Relaxed crystal structures

Ba4N2Br (R-3m), relaxed in r2SCAN+rVV10:
{"group": "R-3m", "cell": {"a": 4.043, "c": 46.583}, "sites": [["Ba", "6c", 0, 0, 0.1169], ["Ba", "6c", 0, 0, 0.2798], ["N", "6c", 0, 0, 0.4187], ["Br", "3a", 0, 0, 0]]}

Ba5As3Br (P63/mcm), relaxed in r2SCAN+rVV10:
{"group": "P6_3/mcm", "cell": {"a": 9.614, "c": 7.749}, "sites": [["Ba", "4d", "1/3", "2/3", 0], ["Ba", "6g", 0.2695, 0, 0.25], ["As", "6g", 0.6102, 0, 0.25], ["Br", "2b", 0, 0, 0]]}

Ba4As2Br (I-42d), relaxed in r2SCAN+rVV10:
{"group": "I-42d", "cell": {"a": 9.859, "c": 10.085}, "sites": [["Ba", "16e", 0.0775, 0.3213, 0.9339], ["As", "8d", 0.3694, 0.25, 0.125], ["Br", "4a", 0, 0, 0]]}

Ba2LaN2Br (P-3m1), relaxed in r2SCAN+rVV10:
{"group": "P-3m1", "cell": {"a": 3.917, "c": 11.086}, "sites": [["La", "1a", 0, 0, 0], ["N", "2d", "1/3", "2/3", 0.1325], ["Ba", "2d", "2/3", "1/3", 0.27], ["Br", "1b", 0, 0, 0.5]]}

Ba3ReN4Br (Pnma), relaxed in r2SCAN+rVV10:
{"group": "Pbnm", "cell": {"a": 5.619, "b": 10.984, "c": 12.758}, "sites": [["Ba", "4c", 0.0508, 0.4564, 0.25], ["Ba", "8d", 0.5321, 0.3101, 0.0871], ["Re", "4c", 0.9298, 0.1513, 0.25], ["N", "4c", 0.6125, 0.1761, 0.25], ["N", "4c", -0.0291, 0.9847, 0.25], ["N", "8d", 0.0352, 0.2301, 0.1335], ["Br", "4b", 0, 0.5, 0]]}

Ba3ReN4F (Pnma), no spin, relaxed in r2SCAN+rVV10:
{"group": "Pbnm", "cell": {"a": 8.098, "b": 7.815, "c": 10.74}, "sites": [["Ba", "4c", 0.0599, 0.4524, 0.25], ["Ba", "8d", 0.7916, 0.1891, 0.0197], ["Re", "4c", 1.0099, -0.0104, 0.25], ["N", "4c", 0.7838, -0.0104, 0.25], ["N", "4c", 0.1009, 0.7805, 0.25], ["N", "8d", 0.0837, 0.1041, 0.1136], ["F", "4b", 0, 0.5, 0]]}

Ba3LaN2Br (R3m), relaxed in r2SCAN+rVV10:
{"group": "R3m", "cell": {"a": 3.957, "c": 45.597}, "sites": [["Br", "3a", 0, 0, 0], ["Ba", "3a", 0, 0, 0.7202], ["N", "3a", 0, 0, 0.4314], ["La", "3a", 0, 0, 0.1166], ["Ba", "3a", 0, 0, 0.2776], ["N", "3a", 0, 0, 0.5781], ["Ba", "3a", 0, 0, 0.8785]]}

Ba4PdN2Br (R-3m), relaxed in r2SCAN+rVV10:
{"group": "R-3m", "cell": {"a": 3.977, "c": 47.396}, "sites": [["Ba", "6c", 0, 0, 0.1168], ["Ba", "6c", 0, 0, 0.28], ["N", "6c", 0, 0, 0.4173], ["Br", "3a", 0, 0, 0], ["Pd", "3b", 0, 0, 0.5]]}

Ba3ThN2Br (R3m), relaxed in r2SCAN+rVV10:
{"group": "R3m", "cell": {"a": 3.95, "c": 44.534}, "sites": [["Br", "3a", 0, 0, 0], ["Ba", "3a", 0, 0, 0.7209], ["N", "3a", 0, 0, 0.4345], ["Th", "3a", 0, 0, 0.1187], ["Ba", "3a", 0, 0, 0.2754], ["N", "3a", 0, 0, 0.5757], ["Ba", "3a", 0, 0, 0.8747]]}

Ba5Sb3Br (P63/mcm), relaxed in r2SCAN+rVV10:
{"group": "P6_3/mcm", "cell": {"a": 10.141, "c": 7.829}, "sites": [["Ba", "4d", "1/3", "2/3", 0], ["Ba", "6g", 0.2632, 0, 0.25], ["Sb", "6g", 0.6102, 0, 0.25], ["Br", "2b", 0, 0, 0]]}
